Relaxed structures from a DFT study of an O vacancy in amorphous Ga-Zn oxide (Ga:Zn = 1:1)

They can include metastable forms and reference structures, such as a clean host or a free molecule. Learned potentials proposed many of the starting structures, and made any amorphous part.

A periodic cell (Ga36O89Zn36, charge +2), relaxed in r2SCAN:
161
Lattice="12.6413 0 0 0 12.6413 0 0 0 12.6413" pbc="T T T"
O 5.611 10.184 0.026
O 7.954 12.183 0.023
Ga 10.481 3.043 0.429
O 3.909 2.561 0.583
Zn 9.202 10.781 0.574
Zn 8.502 7.67 0.762
Ga 4.133 11.029 0.792
Zn 12.17 0.134 0.92
O 11.995 3.957 0.932
O 8.685 5.705 1.04
O 6.234 4.385 1.137
O 2.567 7.718 1.236
Zn 6.944 0.551 1.303
Ga 11.801 9.285 1.35
O 11.102 11.005 1.318
Zn 2.578 1.256 1.42
O 9.034 2.876 1.53
O 10.724 7.839 1.627
O 8.41 9.382 1.649
O 1.271 12.417 1.569
Ga 5.202 3.035 1.805
Zn 6.538 9.865 1.928
Ga 7.902 4.348 2.004
O 5.668 11.739 2.07
O 1.561 2.69 2.433
O 0.619 9.344 2.478
O 3.421 10.639 2.539
O 6.569 1.961 2.588
Ga 0.352 4.057 2.555
Zn 3.845 8.265 2.632
Ga 1.595 10.961 2.598
O 8.775 12.216 2.728
O 11.332 0.701 2.836
Zn 9.464 1.493 2.763
O 0.056 5.91 2.792
Ga 10.916 6.481 2.831
Zn 1.26 7.42 2.821
Ga 10.539 11.678 3.012
O 3.643 1.014 3.106
O 5.631 8.548 3.051
O 9.92 4.993 3.272
O 4.452 3.587 3.459
Zn 9.263 8.999 3.527
Ga 4.551 12.133 3.538
O 7.223 4.727 3.687
Ga 2.811 2.634 3.839
O 2.787 7.343 3.979
O 10.739 10.195 3.968
O 12.098 3.311 4.071
Zn 12.533 1.404 4.254
O 10.088 7.367 4.344
O 0.967 11.34 4.334
Zn 7.759 11.546 4.287
Ga 6.914 1.759 4.387
O 7.688 9.667 4.439
O 8.763 1.746 4.545
O 2.085 4.262 4.576
Ga 5.698 4.328 4.647
Zn 8.523 5.819 4.625
Ga 10.681 4.203 4.746
Ga 6.36 8.455 4.749
Zn 12.457 9.797 4.671
O 6.156 0.056 4.756
Ga 3.022 5.825 4.923
O 1.886 1.489 5.141
O 0.1 8.065 5.332
O 3.776 11.615 5.277
O 4.783 5.659 5.475
O 7.397 7.081 5.54
Ga 2.032 12.28 5.479
O 6.384 2.93 5.716
O 11.453 0.925 5.814
O 8.985 11.742 5.806
Ga 9.648 0.813 5.87
O 9.269 4.256 5.933
Zn 0.694 4.401 5.941
Ga 11.118 7.454 5.939
O 11.627 5.378 5.97
O 5.222 8.573 6.192
Zn 5.21 12.552 6.438
O 2.022 6.049 6.521
Zn 3.99 9.936 6.545
Zn 1.419 7.922 6.783
O 10.793 9.367 6.86
Zn 2.545 2.03 7.007
Zn 5.301 6.792 7.013
Ga 9.263 10.443 7.047
Zn 7.863 3.118 7.073
Ga 8.118 7.459 7.219
O 2.226 9.681 7.207
O 1.381 12.473 7.216
O 9.86 6.856 7.253
Zn 12.425 1.085 7.448
O 8.917 1.508 7.405
O 0.772 2.879 7.422
O 3.604 3.594 7.401
Ga 10.233 5.031 7.415
O 4.198 0.947 7.745
O 7.951 9.233 7.652
Ga 2.876 5.152 7.918
O 5.175 11.037 7.867
O 6.889 6.486 8.218
O 0.132 7.612 8.243
Ga 1.568 10.983 8.334
O 8.788 4.334 8.493
O 4.059 6.413 8.47
Ga 11.706 9.065 8.451
O 9.403 11.429 8.63
Zn 4.674 2.709 8.725
O 11.296 4.286 8.704
Zn 6.304 9.633 8.687
Ga 9.605 0.59 8.836
O 6.487 3.25 8.998
Ga 0.355 3.745 9.012
O 11.38 1.117 9.086
Ga 4.359 12.243 9.05
Ga 7.205 4.976 9.194
O 0.031 10.492 9.156
O 1.645 5.021 9.269
O 2.71 11.656 9.683
Zn 9.983 3.297 9.761
Zn 0.899 6.765 9.771
O 10.667 8.816 9.937
O 5.16 8.516 10.008
Zn 9.177 10.093 10.101
Ga 4.008 7.1 10.153
O 8.91 1.604 10.273
O 5.423 0.088 10.43
O 3.844 2.461 10.479
O 7.288 9.994 10.47
Zn 7.134 2.447 10.698
Zn 12.22 1.297 10.838
O 0.216 3.127 10.761
O 2.337 7.549 10.848
O 7.413 4.924 11.023
Zn 11.93 10.752 10.97
O 12.286 6.22 11.221
Ga 11.179 7.687 11.339
O 10.111 11.196 11.438
Zn 6.62 11.618 11.405
O 4.326 5.739 11.45
Ga 6.184 8.829 11.495
Ga 2.202 11.83 11.496
O 0.441 12.324 11.509
Zn 3.23 3.823 11.627
O 10.107 4.047 11.566
Zn 9.43 0.397 11.741
O 9.466 7.21 11.67
Ga 4.675 1.403 11.755
Ga 8.977 5.46 11.871
Ga 0.143 4.581 11.971
O 12.342 9.007 12.19
O 6.391 1.77 12.311
Zn 1.726 8.705 12.314
Zn 6.045 5.669 12.371
O 2.638 10.339 12.446
O 3.573 0.036 12.523
O 10.992 1.336 12.508
O 1.859 4.73 12.562
Zn 2.839 6.339 12.633
O 6.682 7.494 12.569

A periodic cell (Ga36O89Zn36, charge +2), relaxed in HSE06:
161
Lattice="12.6413 0 0 0 12.6413 0 0 0 12.6413" pbc="T T T"
O 5.606 10.221 0.02
O 7.97 12.191 0.023
Ga 10.454 3.058 0.411
O 3.902 2.561 0.591
Zn 9.206 10.788 0.586
Zn 8.458 7.668 0.775
Ga 4.138 11.042 0.805
Zn 12.162 0.156 0.933
O 11.973 3.964 0.91
O 8.656 5.705 1.027
O 6.208 4.381 1.11
O 2.586 7.688 1.213
Zn 6.932 0.544 1.305
O 11.112 11.018 1.326
Zn 2.571 1.272 1.442
Ga 11.825 9.309 1.358
O 9.042 2.892 1.548
O 10.767 7.865 1.65
O 8.42 9.383 1.644
O 1.265 12.443 1.571
Ga 5.187 3.044 1.814
Ga 7.868 4.343 1.967
Zn 6.551 9.864 1.975
O 5.699 11.737 2.099
O 1.576 2.736 2.434
Ga 0.325 4.056 2.526
O 0.651 9.362 2.472
O 3.43 10.747 2.541
O 6.565 1.979 2.584
Zn 3.929 8.03 2.576
Ga 1.607 10.99 2.599
O 8.786 12.227 2.74
O 11.332 0.71 2.843
Zn 9.467 1.507 2.78
O 0.072 5.909 2.789
Zn 1.282 7.421 2.793
Ga 10.952 6.525 2.855
O 5.647 8.479 3.026
Ga 10.543 11.691 3.011
O 3.662 1.051 3.116
O 9.949 5.045 3.274
O 4.448 3.614 3.457
Zn 9.266 9.025 3.531
Ga 4.542 12.148 3.533
O 7.224 4.739 3.656
Ga 2.808 2.642 3.847
O 2.808 7.245 3.93
O 12.087 3.312 4.041
O 10.747 10.214 3.968
Zn 12.521 1.413 4.274
O 7.628 9.688 4.345
O 0.983 11.343 4.335
Zn 7.753 11.567 4.296
Ga 6.904 1.755 4.375
O 10.11 7.403 4.355
O 8.748 1.714 4.562
Ga 5.712 4.338 4.629
Zn 8.532 5.83 4.584
O 2.111 4.216 4.658
Ga 10.716 4.249 4.731
Ga 6.355 8.442 4.734
Zn 12.47 9.803 4.651
O 6.147 0.071 4.761
Ga 3.032 5.783 4.945
O 1.886 1.474 5.143
O 3.779 11.624 5.283
O 0.095 8.088 5.358
O 4.795 5.647 5.478
O 7.429 7.103 5.503
Ga 2.038 12.274 5.491
O 6.402 2.946 5.691
O 11.447 0.891 5.818
O 8.978 11.705 5.822
Ga 9.647 0.772 5.868
O 9.295 4.263 5.901
Zn 0.699 4.412 5.976
O 11.638 5.381 5.982
Ga 11.108 7.491 5.96
O 5.215 8.56 6.164
Zn 5.204 12.556 6.443
O 2.031 6.056 6.527
Zn 4.009 9.942 6.548
Zn 1.417 7.928 6.798
O 10.78 9.35 6.893
Zn 2.541 2.051 6.998
Zn 7.933 3.111 6.974
Zn 5.28 6.789 7.013
Ga 9.252 10.419 7.072
O 9.847 6.845 7.248
Ga 8.099 7.433 7.207
O 2.254 9.673 7.231
O 1.386 12.449 7.223
Zn 12.434 1.061 7.445
O 8.927 1.478 7.398
O 0.757 2.87 7.433
O 3.588 3.604 7.438
Ga 10.223 5.028 7.404
O 7.934 9.207 7.642
O 4.191 0.95 7.747
Ga 2.86 5.162 7.937
O 5.184 11.043 7.877
O 6.876 6.426 8.159
O 0.136 7.622 8.256
Ga 1.591 10.973 8.346
O 8.751 4.294 8.443
O 4.031 6.434 8.473
Ga 11.714 9.068 8.473
O 9.396 11.407 8.64
O 11.259 4.266 8.697
Zn 6.316 9.642 8.708
Ga 9.627 0.564 8.822
Zn 4.645 2.707 8.752
Ga 0.32 3.743 9.007
O 11.392 1.073 9.083
O 6.446 3.232 9.086
Ga 4.374 12.258 9.052
Ga 7.188 4.94 9.188
O 0.053 10.485 9.164
O 1.606 5.02 9.256
O 2.738 11.65 9.693
Zn 9.921 3.302 9.755
Zn 0.89 6.763 9.782
O 5.17 8.508 10.026
O 10.683 8.816 9.958
Zn 9.185 10.086 10.129
Ga 4.013 7.104 10.156
O 8.913 1.554 10.252
O 5.475 0.131 10.396
O 3.797 2.426 10.496
O 7.289 9.992 10.487
Zn 7.071 2.189 10.605
Zn 12.226 1.296 10.833
O 0.183 3.135 10.751
O 2.34 7.549 10.851
O 7.416 5.137 10.978
Zn 11.948 10.76 10.976
O 12.274 6.226 11.23
O 4.315 5.729 11.435
Ga 11.194 7.709 11.374
O 10.129 11.189 11.449
Zn 6.616 11.62 11.423
Ga 6.174 8.846 11.515
Ga 2.213 11.833 11.499
O 0.46 12.331 11.506
Zn 3.233 3.817 11.635
O 10.049 4.051 11.556
Zn 9.454 0.384 11.745
O 9.489 7.253 11.724
Ga 4.651 1.409 11.777
Ga 8.975 5.506 11.859
Ga 0.13 4.581 11.958
O 12.365 9.017 12.204
O 6.37 1.73 12.316
Zn 6.046 5.689 12.347
Zn 1.752 8.717 12.314
O 3.586 0.03 12.516
O 10.99 1.355 12.504
O 2.641 10.353 12.464
O 1.839 4.712 12.55
Zn 2.808 6.32 12.587
O 6.623 7.533 12.627

A periodic cell (Ga36O89Zn36, charge +2), relaxed in r2SCAN:
161
Lattice="12.6413 0 0 0 12.6413 0 0 0 12.6413" pbc="T T T"
Zn 2.859 6.38 0.041
O 5.634 10.185 0.001
O 7.948 12.233 0.021
O 6.709 7.673 0.088
Ga 10.476 3.059 0.398
O 3.91 2.608 0.592
Zn 9.144 10.881 0.737
Zn 8.771 7.662 0.792
Ga 4.189 11.088 0.812
Zn 12.189 0.135 0.917
O 11.983 3.992 0.898
O 8.699 5.696 0.998
O 6.243 4.44 1.131
Zn 6.845 0.608 1.234
O 2.564 7.762 1.26
Ga 11.826 9.297 1.331
O 11.128 11.009 1.34
Zn 2.585 1.285 1.421
O 9.058 2.883 1.531
O 10.798 7.804 1.593
Zn 6.527 9.198 1.606
O 1.301 12.422 1.557
O 8.472 9.333 1.706
Ga 5.199 3.106 1.808
Ga 7.916 4.349 1.986
O 5.519 11.927 1.956
O 1.564 2.728 2.413
Ga 0.334 4.066 2.527
O 0.619 9.356 2.492
O 6.574 2.02 2.563
O 3.429 10.572 2.553
Ga 1.614 10.967 2.591
Zn 9.469 1.456 2.715
Zn 3.757 8.451 2.729
O 8.84 12.161 2.693
O 11.363 0.707 2.833
O 0.076 5.911 2.804
Zn 1.271 7.419 2.815
Ga 10.954 6.502 2.867
O 3.591 1.056 3.14
O 5.609 8.432 3.077
Ga 10.614 11.676 3.054
O 9.926 5.025 3.274
O 4.443 3.63 3.458
Ga 4.569 12.207 3.523
Zn 9.258 9.03 3.601
O 7.235 4.719 3.675
Ga 2.792 2.678 3.84
O 12.085 3.315 4.036
O 2.756 7.407 4.033
O 10.767 10.195 4.013
Zn 7.758 11.524 4.22
Zn 12.537 1.424 4.261
O 0.985 11.349 4.327
Ga 6.93 1.785 4.353
O 10.116 7.393 4.351
O 8.774 1.727 4.503
O 7.693 9.666 4.526
O 2.085 4.297 4.584
Ga 5.705 4.349 4.643
Zn 8.53 5.816 4.609
O 6.17 0.072 4.704
Ga 10.687 4.206 4.739
Zn 12.507 9.778 4.654
Ga 6.366 8.446 4.76
Ga 3.027 5.86 4.924
O 1.855 1.52 5.139
O 0.113 8.054 5.338
O 3.79 11.651 5.26
O 4.787 5.678 5.47
O 7.414 7.072 5.52
Ga 2.043 12.312 5.461
O 6.393 2.935 5.699
Ga 9.643 0.802 5.845
O 11.45 0.922 5.81
O 8.972 11.737 5.779
O 9.274 4.244 5.924
Zn 0.704 4.435 5.952
O 11.629 5.372 5.971
Ga 11.126 7.473 5.961
O 5.225 8.578 6.203
Zn 5.232 12.579 6.407
O 2.036 6.071 6.533
Zn 4.007 9.966 6.524
Zn 1.442 7.948 6.776
O 10.799 9.352 6.852
Zn 2.538 2.037 7.005
Zn 7.875 3.115 7.05
Zn 5.292 6.792 7.024
Ga 9.259 10.423 7.006
Ga 8.118 7.434 7.208
O 2.245 9.711 7.195
O 1.41 12.508 7.21
O 9.863 6.843 7.257
Zn 12.434 1.106 7.434
O 8.92 1.492 7.387
O 0.773 2.901 7.423
O 3.599 3.605 7.38
Ga 10.229 5.02 7.413
O 7.965 9.21 7.64
O 4.222 0.97 7.724
O 5.201 11.063 7.846
Ga 2.875 5.156 7.921
O 6.888 6.435 8.162
O 0.157 7.646 8.241
Ga 1.6 11.016 8.327
Ga 11.733 9.104 8.44
O 8.774 4.308 8.486
O 4.075 6.388 8.498
Zn 6.324 9.645 8.634
O 9.452 11.396 8.598
Zn 4.662 2.737 8.71
O 11.283 4.275 8.706
Ga 9.641 0.553 8.795
O 6.487 3.224 9.009
Ga 0.348 3.762 9.015
Ga 4.402 12.277 9.033
O 11.393 1.132 9.077
O 0.056 10.533 9.143
Ga 7.196 4.958 9.202
O 1.645 5.033 9.272
Zn 9.96 3.249 9.731
O 2.759 11.676 9.674
Zn 0.933 6.795 9.761
O 10.709 8.851 9.935
O 5.22 8.484 9.975
Zn 9.206 10.114 10.116
O 8.912 1.522 10.234
Ga 4.024 7.105 10.167
O 5.513 0.173 10.374
O 7.303 10.031 10.427
Zn 7.061 2.122 10.529
O 3.835 2.512 10.47
Zn 12.239 1.307 10.834
O 0.225 3.141 10.762
O 2.361 7.586 10.844
O 7.374 5.233 10.987
Zn 11.932 10.767 10.967
O 12.309 6.224 11.192
Ga 11.236 7.709 11.315
Ga 6.233 8.851 11.436
Zn 6.632 11.632 11.405
O 10.037 4.015 11.525
O 4.358 5.804 11.514
O 10.118 11.18 11.484
Ga 2.223 11.846 11.486
O 0.458 12.33 11.499
Zn 3.271 3.892 11.628
Zn 9.468 0.373 11.739
O 9.527 7.228 11.655
Ga 4.646 1.468 11.765
Ga 8.986 5.481 11.82
Ga 0.178 4.601 11.959
O 12.385 9.026 12.181
O 6.375 1.808 12.276
Zn 1.774 8.744 12.321
Zn 6.093 5.794 12.428
O 3.573 0.085 12.476
O 11.01 1.347 12.502
O 2.695 10.375 12.452
O 1.883 4.77 12.566

A periodic cell (Ga36O89Zn36, charge +2), relaxed in HSE06:
161
Lattice="12.6413 0 0 0 12.6413 0 0 0 12.6413" pbc="T T T"
Zn 2.859 6.376 0.019
O 5.632 10.182 0.013
O 7.949 12.24 0.025
O 6.712 7.676 0.082
Ga 10.472 3.061 0.391
O 3.916 2.602 0.595
Zn 8.791 7.656 0.794
Zn 9.133 10.893 0.76
Ga 4.188 11.09 0.812
Zn 12.186 0.132 0.921
O 11.982 3.989 0.881
O 8.684 5.691 0.99
O 6.239 4.432 1.12
Zn 6.826 0.614 1.226
O 2.572 7.756 1.244
Ga 11.831 9.302 1.331
O 11.127 11.007 1.345
Zn 2.584 1.287 1.432
O 9.073 2.893 1.546
O 10.811 7.812 1.603
Zn 6.534 9.154 1.603
O 1.303 12.418 1.554
O 8.476 9.323 1.702
Ga 5.194 3.11 1.811
Ga 7.906 4.343 1.973
O 5.496 11.948 1.952
O 1.57 2.751 2.41
Ga 0.316 4.061 2.511
O 0.625 9.358 2.487
O 3.43 10.566 2.543
O 6.57 2.028 2.562
Ga 1.623 10.969 2.586
Zn 9.478 1.458 2.728
Zn 3.756 8.445 2.735
O 8.848 12.157 2.701
O 11.365 0.7 2.838
O 0.075 5.905 2.798
Zn 1.288 7.396 2.771
Ga 10.968 6.525 2.885
O 5.608 8.404 3.075
Ga 10.618 11.675 3.053
O 3.581 1.063 3.153
O 9.935 5.057 3.282
O 4.44 3.63 3.456
Ga 4.567 12.222 3.524
Zn 9.257 9.046 3.608
O 7.229 4.725 3.658
Ga 2.782 2.686 3.839
O 12.066 3.311 4.008
O 2.75 7.381 4.012
O 10.773 10.204 4.017
Zn 7.759 11.53 4.233
Zn 12.522 1.431 4.276
Ga 6.926 1.782 4.346
O 1.007 11.344 4.321
O 10.126 7.413 4.356
O 8.763 1.7 4.51
O 7.672 9.67 4.502
O 2.094 4.288 4.609
Ga 5.705 4.351 4.628
Zn 8.525 5.811 4.6
Zn 12.521 9.773 4.623
O 6.163 0.079 4.702
Ga 10.705 4.234 4.731
Ga 6.363 8.441 4.753
Ga 3.028 5.855 4.926
O 1.855 1.517 5.142
O 3.793 11.654 5.255
O 0.098 8.073 5.372
O 4.785 5.668 5.465
O 7.424 7.079 5.51
Ga 2.048 12.312 5.458
O 6.405 2.946 5.68
Ga 9.638 0.786 5.849
O 11.441 0.91 5.816
O 8.968 11.724 5.796
O 9.29 4.247 5.909
Zn 0.715 4.45 5.97
O 11.634 5.365 5.976
Ga 11.105 7.513 5.971
O 5.217 8.569 6.186
Zn 5.226 12.572 6.41
O 2.046 6.073 6.535
Zn 4.012 9.963 6.531
Zn 1.431 7.948 6.794
O 10.778 9.347 6.885
Zn 2.537 2.046 7.003
Zn 7.904 3.115 7.013
Zn 5.285 6.788 7.017
Ga 9.248 10.421 7.03
O 9.855 6.839 7.247
Ga 8.11 7.43 7.202
O 2.258 9.705 7.214
O 1.41 12.493 7.203
Zn 12.438 1.094 7.433
O 8.92 1.482 7.386
O 0.769 2.895 7.431
O 3.594 3.606 7.402
Ga 10.232 5.022 7.401
O 7.954 9.203 7.636
O 4.221 0.967 7.726
Ga 2.876 5.16 7.926
O 5.2 11.064 7.851
O 6.885 6.423 8.145
O 0.163 7.661 8.269
Ga 1.601 11.011 8.327
O 8.765 4.304 8.461
O 4.068 6.395 8.499
Ga 11.733 9.107 8.458
O 9.432 11.401 8.609
Zn 4.659 2.731 8.722
O 11.271 4.267 8.695
Zn 6.331 9.655 8.651
Ga 9.642 0.554 8.796
O 6.475 3.234 9.037
Ga 0.335 3.762 9.009
Ga 4.399 12.277 9.033
O 11.394 1.112 9.076
O 0.056 10.538 9.14
Ga 7.195 4.954 9.193
O 1.628 5.033 9.253
Zn 9.94 3.263 9.727
O 2.757 11.679 9.67
Zn 0.943 6.789 9.774
O 5.226 8.48 9.986
O 10.716 8.855 9.952
Zn 9.211 10.124 10.135
O 8.912 1.517 10.23
Ga 4.035 7.104 10.167
O 5.508 0.162 10.373
O 7.304 10.03 10.439
Zn 7.059 2.107 10.523
O 3.827 2.502 10.479
Zn 12.24 1.308 10.831
O 0.212 3.146 10.753
O 2.376 7.579 10.85
O 7.388 5.267 10.966
Zn 11.935 10.773 10.969
O 12.313 6.224 11.198
Ga 11.249 7.711 11.322
Ga 6.231 8.858 11.444
Zn 6.628 11.629 11.416
O 10.014 4.01 11.525
O 4.368 5.803 11.508
O 10.123 11.187 11.493
Ga 2.227 11.851 11.481
O 0.466 12.334 11.497
Zn 3.293 3.887 11.646
Zn 9.469 0.375 11.741
O 9.55 7.222 11.668
Ga 4.64 1.46 11.764
Ga 8.986 5.488 11.818
Ga 0.185 4.598 11.951
O 12.393 9.024 12.188
O 6.363 1.797 12.267
Zn 1.788 8.753 12.318
Zn 6.106 5.794 12.418
O 2.703 10.383 12.442
O 3.571 0.084 12.472
O 11.009 1.353 12.502
O 1.884 4.767 12.555

A periodic cell (Ga36O89Zn36, charge +2), relaxed in r2SCAN:
161
Lattice="12.6413 0 0 0 12.6413 0 0 0 12.6413" pbc="T T T"
Zn 2.7 6.352 0.065
O 7.912 12.206 0.122
Ga 10.353 2.927 0.248
O 5.627 9.902 0.318
O 3.912 2.624 0.587
Zn 8.773 7.696 0.6
O 11.428 4.408 0.668
Ga 4.203 10.991 0.889
O 8.885 5.606 0.953
Zn 12.275 0.214 1.058
Zn 7.511 1.203 1.086
O 10.96 11.152 1.106
O 6.301 4.491 1.157
Zn 2.646 1.254 1.416
O 2.344 7.637 1.379
O 10.714 7.666 1.389
Ga 11.536 9.364 1.448
Zn 7.284 10.976 1.518
O 9.019 2.758 1.558
Zn 6.275 8.407 1.604
O 1.354 12.403 1.572
O 8.136 9.156 1.708
Ga 5.213 3.134 1.779
Ga 10.825 5.84 1.902
Ga 7.965 4.368 2.05
O 5.525 11.775 2.08
O 0.494 9.403 2.395
O 6.572 2.069 2.54
O 1.404 2.555 2.568
O 3.345 10.437 2.591
Ga 1.566 10.934 2.604
O 12.586 5.8 2.67
O 8.478 12.103 2.743
Zn 3.505 8.394 2.821
Ga 10.247 11.703 2.807
O 11.321 0.582 2.95
Zn 10.113 2.114 3.048
Ga 0.59 4.131 3.11
Zn 0.895 7.481 3.063
O 3.592 1.002 3.161
O 9.805 4.95 3.217
O 5.352 7.966 3.153
O 4.406 3.608 3.431
O 10.672 10.037 3.446
Zn 8.98 8.981 3.483
Ga 4.62 12.214 3.601
O 7.19 4.809 3.683
Ga 2.814 2.587 3.877
O 11.749 3.189 3.946
Ga 7.035 1.78 4.276
O 2.486 7.461 4.258
O 0.934 11.397 4.332
Zn 12.599 1.363 4.356
O 1.98 4.333 4.371
O 9.677 7.476 4.406
Zn 7.64 11.492 4.401
O 8.876 1.763 4.492
Zn 8.431 5.995 4.531
O 7.405 9.64 4.459
Ga 5.655 4.351 4.616
Zn 12.239 9.991 4.588
O 6.187 0.142 4.768
Ga 10.647 4.407 4.777
Ga 6.173 8.345 4.766
Ga 2.919 5.807 4.94
O 12.629 8.183 5.08
O 1.92 1.539 5.28
O 3.817 11.687 5.302
O 4.67 5.614 5.489
Ga 2.042 12.283 5.507
O 6.38 2.917 5.581
O 7.176 6.997 5.638
O 9.21 11.661 5.564
O 11.541 5.713 5.723
Ga 10.954 7.586 5.688
Ga 9.703 0.787 5.843
O 11.506 0.966 5.94
O 9.269 4.309 6.064
O 5.061 8.509 6.2
Zn 1.582 8.108 6.265
Zn 5.266 0.04 6.457
O 2.097 6.109 6.618
Zn 4.099 10.048 6.578
O 10.883 9.416 6.721
Zn 7.806 3.063 6.949
Ga 9.307 10.434 6.918
Zn 5.341 6.757 7.037
Zn 0.269 5.734 7.088
O 2.322 9.652 7.127
Zn 2.603 2.004 7.197
Ga 8.115 7.507 7.167
O 1.323 12.313 7.196
O 8.767 1.42 7.286
O 9.88 6.996 7.259
O 3.677 3.606 7.427
Ga 10.206 5.173 7.458
O 7.957 9.291 7.532
Zn 12.418 1.026 7.598
O 4.307 0.999 7.809
O 5.288 11.104 7.86
Ga 3.022 5.168 7.983
O 11.812 4.42 8.076
O 0.219 7.513 8.065
O 6.981 6.537 8.25
Ga 11.739 8.953 8.336
Ga 1.65 10.885 8.313
O 1.104 2.152 8.366
O 9.431 11.45 8.421
O 4.172 6.425 8.593
Zn 4.898 2.782 8.711
O 6.767 3.356 8.683
Zn 6.427 9.726 8.706
Ga 9.338 0.587 8.838
O 9.236 4.63 8.931
O 11.01 1.435 9.121
Ga 0.525 3.642 9.149
Ga 7.414 5.03 9.129
O 0.162 10.263 9.12
Ga 4.421 12.253 9.073
O 1.7 5.047 9.269
Zn 10.479 3.303 9.707
Zn 1.037 6.885 9.747
O 2.797 11.573 9.652
O 10.67 8.806 9.837
O 5.29 8.602 10.042
Zn 9.367 10.28 10.004
O 8.286 0.991 10.231
Ga 4.063 7.23 10.241
O 5.391 0.06 10.512
O 4.084 2.613 10.478
O 7.447 10.191 10.475
O 12.264 3.386 10.74
Zn 11.769 0.735 10.759
Zn 7.487 2.673 10.784
O 2.367 7.676 10.899
O 10.553 11.616 10.855
O 7.258 4.957 10.969
Zn 12.201 10.606 10.968
Zn 7.179 12.193 10.955
O 12.322 6.345 11.088
Ga 11.169 7.741 11.292
O 9.437 3.55 11.419
O 9.489 7.043 11.488
Ga 6.33 9.039 11.483
Ga 2.334 11.828 11.487
O 0.572 12.285 11.451
Zn 3.312 3.895 11.622
O 4.263 5.857 11.573
Ga 8.914 5.327 11.724
Ga 4.778 1.433 11.756
Ga 0.045 4.741 11.949
O 12.257 9.048 12.234
O 6.455 2.007 12.271
Zn 6.013 5.704 12.342
O 1.78 4.689 12.449
O 6.782 7.534 12.518
Zn 1.666 8.761 12.512
O 2.738 10.329 12.461
Zn 9.763 12.149 12.468
O 3.635 0.075 12.552
O 11.026 1.247 12.609
